Relaxed surfaces of Ca2FeTiCr2O8 (Pmn21)

Miller indices refer to the conventional cell with roughly a = 3.0 Å, b = 9.2 Å, c = 10.8 Å. A slab's termination, or an adsorbate's site, needn't be the most stable one. Unless it was free, the lattice is the bulk crystal's, which may come from another functional.

A (010) slab with O added as an adsorbate (8 Ca, 8 Cr, 4 Fe, 33 O and 4 Ti atoms, net moment 6 μB), relaxed in RPBE with the first 34 atoms held:
57
Lattice="6.0783 0 0 0 10.94 0 0 0 24.4873" pbc="T T F"
Ca 1.509 6.07 6.285
Ca 6.04 1.962 6.654
O 1.447 3.939 6.846
O 4.628 3.771 6.964
O 1.467 0.374 7.632
O 4.611 0.377 7.626
O 3.011 6.207 7.869
O 0.023 6.261 7.894
Fe 0.002 9.748 8.049
Fe 3.036 9.794 7.996
Cr 3.08 4.2 8.105
Cr 6.047 4.318 8.192
O 1.534 8.566 8.374
O 4.54 8.601 8.428
O 0.01 2.386 8.976
O 3.035 2.381 9.064
Cr 4.543 6.76 9.095
Cr 1.527 6.737 9.192
Ti 1.541 1.132 9.372
Ti 4.535 1.112 9.377
O 4.542 4.726 9.446
O 1.525 4.714 9.473
O 3.041 10.802 9.844
O 6.074 10.81 9.872
O 3.047 7.251 10.504
O 6.067 7.264 10.505
Ca 1.52 9.235 10.912
Ca 4.56 9.195 10.894
Ca 6.077 3.725 11.093
Ca 3.039 3.765 11.075
O 1.511 1.781 11.483
O 4.57 1.794 11.482
O 1.518 5.331 12.143
O 4.563 5.34 12.116
O 0.025 10.212 12.541
O 3.053 10.16 12.509
Ti 6.003 6.515 12.635
Ti 2.979 6.626 12.62
Cr 3.039 1.236 12.748
Cr 0.04 1.29 12.9
O 1.523 7.837 12.913
O 4.535 7.839 13.003
O 0.048 3.157 13.527
O 3.009 3.057 13.559
Cr 4.586 9.818 13.846
Cr 1.52 9.698 13.93
Fe 1.506 4.375 13.976
O 1.579 0.737 14.089
O 4.555 0.785 14.057
O 3.034 5.819 14.338
O 5.966 5.839 14.397
Fe 4.561 4.176 14.451
O 6.013 9.243 14.95
O 3.125 9.318 15.048
Ca 4.469 7.423 15.384
Ca 3.176 1.681 15.598
O 4.234 3.51 16.1

A (010) slab with CO added as an adsorbate (1 C, 8 Ca, 8 Cr, 4 Fe, 33 O and 4 Ti atoms, net moment 11.9 μB), relaxed in RPBE with the first 34 atoms held:
58
Lattice="6.0783 0 0 0 10.94 0 0 0 24.4873" pbc="T T F"
Ca 1.509 6.07 6.285
Ca 6.04 1.962 6.654
O 1.447 3.939 6.846
O 4.628 3.771 6.964
O 1.467 0.374 7.632
O 4.611 0.377 7.626
O 3.011 6.207 7.869
O 0.023 6.261 7.894
Fe 0.002 9.748 8.049
Fe 3.036 9.794 7.996
Cr 3.08 4.2 8.105
Cr 6.047 4.318 8.192
O 1.534 8.566 8.374
O 4.54 8.601 8.428
O 0.01 2.386 8.976
O 3.035 2.381 9.064
Cr 4.543 6.76 9.095
Cr 1.527 6.737 9.192
Ti 1.541 1.132 9.372
Ti 4.535 1.112 9.377
O 4.542 4.726 9.446
O 1.525 4.714 9.473
O 3.041 10.802 9.844
O 6.074 10.81 9.872
O 3.047 7.251 10.504
O 6.067 7.264 10.505
Ca 1.52 9.235 10.912
Ca 4.56 9.195 10.894
Ca 6.077 3.725 11.093
Ca 3.039 3.765 11.075
O 1.511 1.781 11.483
O 4.57 1.794 11.482
O 1.518 5.331 12.143
O 4.563 5.34 12.116
O 0.031 10.213 12.542
O 3.032 10.195 12.514
Ti 0.02 6.595 12.569
Ti 3.018 6.604 12.593
Cr 3.046 1.284 12.777
Cr 0.008 1.31 12.881
O 1.521 7.844 12.944
O 4.556 7.866 12.985
O 3.059 3.197 13.456
O 6.036 3.21 13.463
Cr 4.595 9.808 13.79
Fe 1.508 4.278 13.909
Cr 1.493 9.702 13.892
O 1.566 0.785 14.121
O 4.539 0.811 14.068
Fe 4.548 4.379 14.101
O 3.129 5.827 14.326
O 5.981 5.806 14.318
O 6.015 9.254 15.016
O 3.128 9.433 15.141
Ca 4.602 7.452 15.32
C 4.407 3.63 15.611
Ca 3.102 0.668 15.724
O 4.161 2.948 16.569

A (010) slab (8 Ca, 8 Cr, 4 Fe, 32 O and 4 Ti atoms, net moment 7.9 μB), relaxed in RPBE with the first 34 atoms held:
56
Lattice="6.0783 0 0 0 10.94 0 0 0 24.4873" pbc="T T F"
Ca 1.509 6.07 6.285
Ca 6.04 1.962 6.654
O 1.447 3.939 6.846
O 4.628 3.771 6.964
O 1.467 0.374 7.632
O 4.611 0.377 7.626
O 3.011 6.207 7.869
O 0.023 6.261 7.894
Fe 0.002 9.748 8.049
Fe 3.036 9.794 7.996
Cr 3.08 4.2 8.105
Cr 6.047 4.318 8.192
O 1.534 8.566 8.374
O 4.54 8.601 8.428
O 0.01 2.386 8.976
O 3.035 2.381 9.064
Cr 4.543 6.76 9.095
Cr 1.527 6.737 9.192
Ti 1.541 1.132 9.372
Ti 4.535 1.112 9.377
O 4.542 4.726 9.446
O 1.525 4.714 9.473
O 3.041 10.802 9.844
O 6.074 10.81 9.872
O 3.047 7.251 10.504
O 6.067 7.264 10.505
Ca 1.52 9.235 10.912
Ca 4.56 9.195 10.894
Ca 6.077 3.725 11.093
Ca 3.039 3.765 11.075
O 1.511 1.781 11.483
O 4.57 1.794 11.482
O 1.518 5.331 12.143
O 4.563 5.34 12.116
O 0.017 10.196 12.543
O 3.034 10.185 12.516
Ti 0.023 6.581 12.61
Ti 3.017 6.602 12.614
Cr 3.032 1.268 12.795
Cr 0.015 1.292 12.892
O 1.523 7.851 12.923
O 4.548 7.856 13.012
O 0.018 3.133 13.558
O 3.023 3.097 13.613
Cr 4.589 9.789 13.796
Fe 4.555 4.28 13.937
Cr 1.479 9.671 13.882
Fe 1.522 4.325 13.992
O 1.547 0.737 14.118
O 4.535 0.792 14.094
O 3.092 5.844 14.356
O 6.027 5.848 14.363
O 6.009 9.241 15.025
O 3.111 9.41 15.142
Ca 4.595 7.432 15.33
Ca 3.049 0.603 15.702
